Relaxed surfaces of LiVO3 (P21/c)

Miller indices refer to the conventional cell with roughly a = 5.8 Å, b = 9.5 Å, c = 8.5 Å, beta = 92.0°. A slab's termination, or an adsorbate's site, needn't be the most stable one. Unless it was free, the lattice is the bulk crystal's, which may come from another functional.

A (011) slab (16 Li, 48 O and 16 V atoms), relaxed in r2SCAN with the first 40 atoms held:
80
Lattice="5.7862 0 0 -0.028 12.797 0 0 0 29.0244" pbc="T T F"
O 0.49 7.841 11.445
O 5.129 2.321 11.488
O 3.457 11.395 11.572
Li 4.414 0.487 11.899
Li 4.4 6.925 11.863
V 5.245 3.715 12.311
O 3.411 8.758 12.273
O 2.288 6.026 12.7
V 3.405 10.313 12.822
O 0.476 12.784 12.774
Li 1.698 1.553 12.914
Li 1.684 7.838 13.017
O 0.993 3.56 13.244
O 3.825 3.768 13.405
V 2.339 4.682 13.664
O 5.115 6.348 13.652
O 3.425 0.728 13.763
O 1.919 10.487 13.756
V 0.499 11.572 13.909
O 4.752 10.629 13.978
O 0.979 7.984 15.046
V 5.231 7.041 15.116
O 2.333 5.087 15.262
O 3.811 8.126 15.268
V 3.419 1.133 15.36
O 0.615 12.264 15.373
O 1.933 2.047 15.619
O 4.766 2.256 15.78
Li 4.046 10.775 16.007
Li 4.06 4.263 16.11
V 2.325 8.3 16.202
O 5.254 5.829 16.251
O 3.443 12.586 16.325
V 0.513 2.1 16.713
O 2.319 9.854 16.751
Li 1.344 5.329 17.125
Li 1.33 11.688 17.161
O 0.629 3.495 17.536
O 2.274 7.217 17.453
O 5.24 10.771 17.58
O 5.1 0.546 7.304
O 3.611 7.398 7.549
V 5.244 1.258 8.707
O 0.996 2.199 8.738
O 3.838 2.401 8.908
V 3.367 7.962 9.007
O 1.768 8.781 9.103
O 4.696 9.15 9.449
V 2.342 2.476 9.82
Li 3.938 4.87 9.804
O 5.285 0.056 9.902
Li 4.581 11.115 10.012
O 3.361 6.663 10.081
V 0.484 9.033 10.273
O 2.296 4.029 10.428
Li 1.516 5.809 10.912
Li 1.161 12.445 10.93
O 2.314 1.33 11.041
O 0.624 10.518 10.97
O 5.3 4.958 11.2
O 0.458 0.858 17.825
O 3.444 4.486 17.983
Li 4.243 0.006 18.112
Li 4.569 6.168 18.095
O 5.106 8.094 18.055
O 3.462 1.787 18.597
V 5.247 9.58 18.751
O 2.369 11.95 18.944
Li 1.15 7.498 19.013
O 0.473 5.76 19.122
Li 1.82 0.946 19.22
V 3.417 3.339 19.205
O 1.035 9.463 19.576
O 3.963 9.832 19.921
V 2.364 10.651 20.018
O 1.921 3.415 20.117
O 4.762 3.617 20.287
V 0.514 4.557 20.317
O 2.12 11.214 21.475
O 0.658 5.27 21.72
